BaSrAg8Zn2 (P-6m2)

BaSrAg8Zn2 was derived from SrAg4Zn (P-6m2; itself a constructed crystal) by replacing 50% of the Sr by Ba in an ordered pattern.

How was it computed?
We optimised the atoms and lattice with plane-wave r2SCAN, keeping the symmetry. For comparison we relaxed it with the hybrid HSE06, PBEsol and the machine-learned potential MACE-MPA-0.

Computing times, on virtual CPUs of a shared Intel Xeon server
Method | k-points | One run
r2SCAN | 6×6×4 | 3.4 min on 1 CPU
PBEsol | 6×6×4 | 2 min on 1 CPU
r2SCAN+SOC | 6×6×4 | 4.1 min on 2 CPUs
HSE06 | 6×6×4 | 2.3 min on 8 CPUs
MACE-MPA-0 | n/a | under 1 s on 1 CPU
One run is the wall time to compute the 12-atom cell from scratch, at fixed geometry with those k-points, plus any analysis of its bands, orbitals and charges, which differs between methods.

HSE06 tends to make a metal's bands too wide and its moments too large, so a GGA is often nearer to measurement. The density of states is a broadened average over interpolated bands, and can be 20% or more from the value at the Fermi level itself.

Where are the atoms?
Hexagonal, P-6m2 (No. 187), with a = 5.834 Å, c = 8.801 Å
Zn 1e (2/3, 1/3, 0), 1f (2/3, 1/3, 1/2)
Ba 1a (0, 0, 0)
Sr 1b (0, 0, 1/2)
Ag 1c (1/3, 2/3, 0), 1d (1/3, 2/3, 1/2), 6n (0.5032, 0.0064, 0.252)

What does the calculation predict?
Property | r2SCAN | HSE06 | PBEsol | MACE-MPA-0
Formation energy (eV/atom) | −0.176 | −0.175 | −0.176 | −0.189
Volume per atom (Å³) | 21.62 | 22.33 | 20.84 | 22.66
Bulk modulus (GPa) | 66 | 56 | 72 | 50
Density of states within 0.4 eV of E_F (states/eV per atom) | 0.37 | 0.33 | 0.40 | n/a
Shear modulus (GPa) | 23 | 22 | 25 | 19
Debye temperature from elasticity (K) | 208 | 202 | 215 | 188

It has no band gap in r2SCAN. It has none in HSE06 either.

What is known of its stability?
At 0 K, PBEsol finds no imaginary vibration at the zone centre.